Relaxed structures: I4/mcm Hf2Ge(211) on R-3m Bi(01-12)

2 cells of Hf2Ge(211) on 4 of Bi(01-12), with [11-3] along [2-1-10]; the film is strained by −0.8% and −1.3% in the plane and +0.7% along its normal. The learned potential PET-MAD placed the film on the substrate, for up to three pairs of terminations. DFT then relaxed up to 6 Å on each side of the interface, with the rest of the substrate held and the rest of the film rigid, and the same atoms of each slab alone.

The interface (32 Bi, 20 Ge and 40 Hf atoms), relaxed in r2SCAN+rVV10:
92
Lattice="-9.0474 0 0 -4.5237 -9.5832 0 0 0 38.4" pbc="T T F"
Bi -11.318 -9.327 7.447
Bi -6.794 -9.327 7.447
Bi -9.057 -6.556 7.385
Bi -4.533 -6.556 7.385
Bi -6.794 -4.536 7.447
Bi -2.271 -4.536 7.447
Bi -9.057 -1.764 7.385
Bi -4.533 -1.764 7.385
Bi -11.317 -9.033 10.498
Bi -6.793 -9.033 10.498
Bi -9.055 -6.973 10.461
Bi -4.531 -6.973 10.461
Bi -6.793 -4.241 10.498
Bi -2.27 -4.241 10.498
Bi -9.055 -2.182 10.461
Bi -4.531 -2.182 10.461
Bi -9.03 -6.617 13.606
Bi -6.809 -9.371 13.726
Bi -4.521 -6.617 13.686
Bi -6.798 -4.593 13.71
Bi -2.253 -4.588 13.671
Bi -4.472 -1.856 13.687
Bi -9.045 -1.786 13.663
Bi -11.258 -9.42 13.773
Bi -3.927 -7.16 17.006
Bi -2.383 -4.361 17.006
Bi -9.069 -2.329 17.004
Bi -9.382 -6.715 17.083
Bi -6.727 -0.151 17.215
Bi -6.51 -5.448 17.443
Bi -4.975 -2.664 17.404
Bi -6.564 -9.518 17.665
Ge -7.486 -3.284 19.305
Ge -9.628 -8.2 19.38
Hf -2.907 -2.529 19.606
Hf -5.234 -7.314 19.669
Hf -11.386 -5.863 19.737
Hf -9.036 -1.04 19.843
Hf -8.149 -5.973 20.037
Hf -5.866 -1.174 20.033
Hf -5.205 -4.481 20.36
Hf -7.422 -9.326 20.493
Ge -9.686 -3.743 20.537
Ge -11.946 -8.481 20.557
Ge -5.125 -8.876 21.932
Ge -2.885 -4.1 21.873
Hf -7.434 -3.238 22.12
Hf -9.696 -8.01 22.163
Hf -6.706 -6.628 22.447
Hf -4.438 -1.839 22.428
Hf -3.579 -6.676 22.61
Hf -1.309 -1.907 22.594
Hf -9.657 -5.272 22.939
Hf -7.383 -0.487 22.929
Ge -7.394 -9.239 23.218
Ge -5.138 -4.444 23.171
Ge -7.369 -4.804 24.475
Ge -5.107 -0.012 24.475
Hf -5.109 -8.765 24.713
Hf -2.847 -3.973 24.713
Hf -11.187 -7.353 25.031
Hf -8.925 -2.561 25.031
Hf -8.048 -7.415 25.21
Hf -5.786 -2.624 25.21
Hf -5.088 -6.013 25.527
Hf -2.826 -1.222 25.527
Ge -9.61 -5.174 25.765
Ge -7.348 -0.382 25.765
Ge -2.801 -5.529 27.043
Ge -0.539 -0.737 27.043
Hf -9.595 -9.499 27.333
Hf -7.333 -4.708 27.333
Hf -6.623 -8.066 27.641
Hf -4.361 -3.275 27.641
Hf -12.526 -8.141 27.782
Hf -10.264 -3.349 27.782
Hf -9.548 -6.753 28.113
Hf -7.287 -1.961 28.113
Ge -5.037 -5.894 28.315
Ge -2.775 -1.102 28.315
Ge -7.317 -6.259 29.799
Ge -5.055 -1.467 29.799
Hf -2.709 -5.462 29.852
Hf -0.447 -0.67 29.852
Hf -11.119 -8.818 30.178
Hf -8.857 -4.027 30.178
Hf -7.892 -8.874 30.301
Hf -5.63 -4.083 30.301
Hf -4.918 -7.444 30.562
Hf -2.656 -2.652 30.562
Ge -9.588 -6.71 31.068
Ge -7.326 -1.918 31.068

The strained slab of I4/mcm Hf2Ge(211) alone (20 Ge and 40 Hf atoms), relaxed in r2SCAN+rVV10:
60
Lattice="-9.0474 0 0 -4.5237 -9.5832 0 0 0 25.6" pbc="T T F"
Ge -9.561 -8.039 6.856
Ge -7.299 -3.248 6.856
Hf -5.294 -7.303 7.375
Hf -3.033 -2.512 7.375
Hf -11.325 -5.884 7.597
Hf -9.063 -1.093 7.597
Hf -8.121 -5.929 7.746
Hf -5.86 -1.138 7.746
Hf -7.442 -9.29 8.071
Ge -11.911 -8.503 8.107
Hf -5.18 -4.498 8.071
Ge -9.65 -3.712 8.107
Ge -5.128 -8.865 9.596
Ge -2.866 -4.074 9.596
Hf -9.683 -8.016 9.797
Hf -7.421 -3.224 9.797
Hf -6.693 -6.616 10.15
Hf -4.431 -1.825 10.15
Hf -3.573 -6.689 10.269
Hf -1.311 -1.898 10.269
Hf -9.629 -5.27 10.578
Hf -7.367 -0.479 10.578
Ge -7.379 -9.225 10.874
Ge -5.118 -4.434 10.874
Ge -7.36 -4.792 12.152
Ge -5.098 0 12.152
Hf -5.1 -8.752 12.39
Hf -2.838 -3.961 12.39
Hf -11.178 -7.341 12.709
Hf -8.916 -2.549 12.709
Hf -8.039 -7.403 12.888
Hf -5.777 -2.611 12.888
Hf -5.079 -6.001 13.204
Hf -2.817 -1.209 13.204
Ge -9.601 -5.161 13.442
Ge -7.339 -0.37 13.442
Ge -2.792 -5.516 14.72
Ge -0.531 -0.725 14.72
Hf -9.586 -9.487 15.01
Hf -7.324 -4.695 15.01
Hf -6.614 -8.054 15.319
Hf -4.352 -3.262 15.319
Hf -12.517 -8.129 15.459
Hf -10.255 -3.337 15.459
Hf -9.54 -6.74 15.79
Hf -7.278 -1.948 15.79
Ge -5.028 -5.881 15.993
Ge -2.767 -1.09 15.993
Ge -7.308 -6.246 17.476
Hf -2.7 -5.449 17.53
Ge -5.046 -1.455 17.476
Hf -0.438 -0.658 17.53
Hf -11.11 -8.806 17.855
Hf -8.848 -4.014 17.855
Hf -7.883 -8.862 17.978
Hf -5.621 -4.071 17.978
Hf -4.91 -7.431 18.239
Hf -2.648 -2.64 18.239
Ge -9.579 -6.697 18.745
Ge -7.317 -1.906 18.745
